Relaxed point defects in ScZrGe2 (P2/c)

Each is one defect in a periodic cell, named by the atoms that it adds and removes. Nearby atoms may have rearranged, and its site needn't be the most stable one. Unless it was free, the lattice is the bulk crystal's, which may come from another functional.

One Sc vacancy (Ge32Sc15Zr16), relaxed in r2SCAN+rVV10:
63
Lattice="0 10.8961 0 2.6699 -5.4481 10.1301 13.5552 21.7922 10.1475" pbc="T T T"
Ge 0.669 3.289 0.926
Ge 0.66 8.964 0.909
Sc 0.687 6.139 1.385
Sc 3.372 6.135 3.679
Sc 3.365 11.584 3.666
Ge 3.388 8.863 4.138
Ge 3.39 14.303 4.134
Ge 2.006 -0.645 5.97
Ge 2.021 4.787 5.989
Ge 4.716 7.486 5.995
Ge 4.719 12.93 5.985
Ge 7.468 15.673 5.983
Ge 7.462 21.118 5.99
Zr 2 2.069 6.472
Sc 4.75 4.752 6.47
Zr 1.988 7.524 6.455
Sc 4.734 10.2 6.476
Zr 7.436 12.951 6.461
Zr 7.437 18.401 6.474
Zr 4.743 2.062 8.739
Zr 4.739 7.517 8.748
Sc 7.407 10.195 8.746
Sc 7.421 15.636 8.74
Zr 10.175 23.869 8.747
Zr 10.189 18.408 8.752
Ge 4.695 4.79 9.249
Ge 4.682 10.228 9.242
Ge 7.452 12.925 9.211
Ge 10.145 15.682 9.221
Ge 7.453 18.359 9.24
Ge 10.138 21.141 9.246
Ge 5.992 6.118 11.021
Ge 11.616 22.455 11.028
Ge 8.776 8.855 11.061
Ge 6.069 11.556 11.056
Ge 8.775 14.302 11.067
Ge 11.526 17.015 11.066
Zr 6.066 3.364 11.525
Zr 6.046 8.83 11.516
Sc 8.808 11.586 11.527
Sc 8.796 17.025 11.525
Zr 11.498 19.735 11.522
Zr 11.478 25.2 11.533
Zr 8.787 8.838 13.809
Zr 8.787 14.283 13.815
Sc 11.476 17.037 13.812
Zr 14.235 19.73 13.815
Sc 11.488 22.488 13.806
Zr 14.227 25.196 13.83
Ge 14.213 22.47 14.202
Ge 8.756 6.116 14.28
Ge 8.767 11.564 14.286
Ge 11.508 14.305 14.28
Ge 11.507 19.757 14.27
Ge 14.204 27.915 14.297
Ge 12.849 12.929 16.122
Ge 12.83 18.39 16.128
Sc 12.858 15.657 16.613
Sc 12.858 21.11 16.598
Sc 15.528 21.095 18.888
Sc 15.53 26.545 18.897
Ge 15.569 18.371 19.382
Ge 15.58 23.829 19.375

One Zr vacancy (Ge32Sc16Zr15), relaxed in r2SCAN+rVV10:
63
Lattice="0 10.8961 0 2.6699 -5.4481 10.1301 13.5552 21.7922 10.1475" pbc="T T T"
Ge 0.664 3.397 0.929
Ge 0.666 8.831 0.888
Sc 0.672 0.675 1.402
Sc 0.679 6.118 1.392
Sc 3.37 6.14 3.68
Sc 3.365 11.589 3.663
Ge 3.391 8.863 4.149
Ge 3.387 14.306 4.151
Ge 2.018 -0.67 5.99
Ge 2.015 4.775 5.999
Ge 4.718 7.492 5.998
Ge 4.723 12.938 5.992
Ge 7.458 15.677 6.006
Ge 7.468 21.123 6.002
Zr 2.022 2.048 6.445
Sc 4.74 4.762 6.468
Zr 1.996 7.504 6.45
Sc 4.746 10.212 6.46
Zr 7.439 12.954 6.458
Zr 7.417 18.412 6.462
Zr 4.732 2.053 8.749
Sc 7.402 10.216 8.746
Zr 4.726 7.51 8.752
Sc 7.423 15.655 8.753
Zr 10.171 23.847 8.758
Ge 4.699 4.778 9.22
Ge 4.701 10.226 9.212
Ge 7.449 12.936 9.209
Ge 7.547 18.365 9.241
Ge 10.136 15.736 9.269
Ge 10.158 21.046 9.273
Ge 6.072 6.13 11.024
Ge 8.782 8.854 11.037
Ge 8.79 14.301 11.045
Ge 11.511 17.022 11.017
Ge 11.498 22.47 11.041
Ge 6.072 11.569 11.056
Zr 6.06 3.394 11.528
Zr 6.048 8.849 11.529
Sc 8.788 11.582 11.542
Sc 8.799 17.034 11.507
Zr 11.505 19.745 11.535
Zr 11.504 25.186 11.54
Zr 8.782 8.849 13.81
Zr 8.801 14.296 13.806
Sc 11.486 17.013 13.803
Zr 14.224 19.737 13.805
Sc 11.487 22.47 13.805
Zr 14.222 25.171 13.825
Ge 8.769 6.125 14.278
Ge 8.767 11.575 14.293
Ge 11.523 14.28 14.303
Ge 11.5 19.745 14.282
Ge 14.19 22.469 14.311
Ge 14.207 27.902 14.298
Ge 12.833 18.378 16.129
Ge 12.835 12.932 16.272
Sc 12.846 15.659 16.612
Sc 12.863 21.091 16.616
Sc 15.555 21.085 18.882
Sc 15.527 26.542 18.896
Ge 15.555 18.373 19.346
Ge 15.446 23.844 19.36

One Ge vacancy (Ge31Sc16Zr16, net moment 1 μB), relaxed in r2SCAN+rVV10:
63
Lattice="0 10.8961 0 2.6699 -5.4481 10.1301 13.5552 21.7922 10.1475" pbc="T T T"
Ge 0.668 3.406 0.924
Ge 0.658 8.856 0.92
Sc 0.682 0.686 1.386
Sc 0.683 6.135 1.393
Sc 3.369 6.113 3.682
Sc 3.335 11.554 3.689
Ge 3.382 8.841 4.163
Ge 3.349 14.261 4.155
Ge 1.985 -0.648 5.874
Ge 2.016 4.781 5.992
Ge 4.732 7.474 6.003
Ge 4.724 12.928 6
Ge 7.459 15.685 6
Ge 7.453 21.137 6.001
Zr 1.982 2.043 6.445
Sc 4.736 4.746 6.469
Zr 2.006 7.51 6.462
Sc 4.722 10.192 6.47
Zr 7.447 12.971 6.468
Zr 7.456 18.421 6.469
Zr 4.734 2.052 8.748
Zr 4.731 7.498 8.749
Sc 7.425 10.209 8.747
Zr 10.169 18.41 8.72
Sc 7.429 15.661 8.752
Zr 10.174 23.858 8.753
Ge 4.709 4.772 9.22
Ge 4.704 10.22 9.222
Ge 7.45 12.936 9.219
Ge 10.154 15.681 9.217
Ge 7.449 18.386 9.219
Ge 10.149 21.127 9.23
Ge 6.069 6.116 11.072
Ge 8.778 8.857 11.065
Ge 6.079 11.562 11.058
Ge 8.775 14.306 11.07
Ge 11.514 17.014 11.053
Ge 11.521 22.462 11.074
Zr 6.043 3.388 11.539
Zr 6.052 8.832 11.531
Sc 8.803 11.583 11.541
Sc 8.795 17.035 11.537
Zr 11.492 19.733 11.532
Zr 11.496 25.181 11.544
Zr 8.787 8.839 13.822
Zr 8.79 14.285 13.826
Sc 11.479 17.06 13.817
Zr 14.254 19.688 13.816
Sc 11.5 22.523 13.819
Zr 14.208 25.204 13.825
Ge 8.754 6.125 14.299
Ge 8.765 11.556 14.3
Ge 11.513 14.327 14.296
Ge 11.551 19.807 14.288
Ge 14.207 27.9 14.266
Ge 12.87 23.815 16.037
Ge 12.84 18.383 16.129
Sc 12.845 15.649 16.607
Sc 12.876 21.13 16.585
Sc 15.542 21.091 18.843
Sc 15.538 26.546 18.886
Ge 15.557 23.821 19.342
Ge 15.56 18.38 19.358
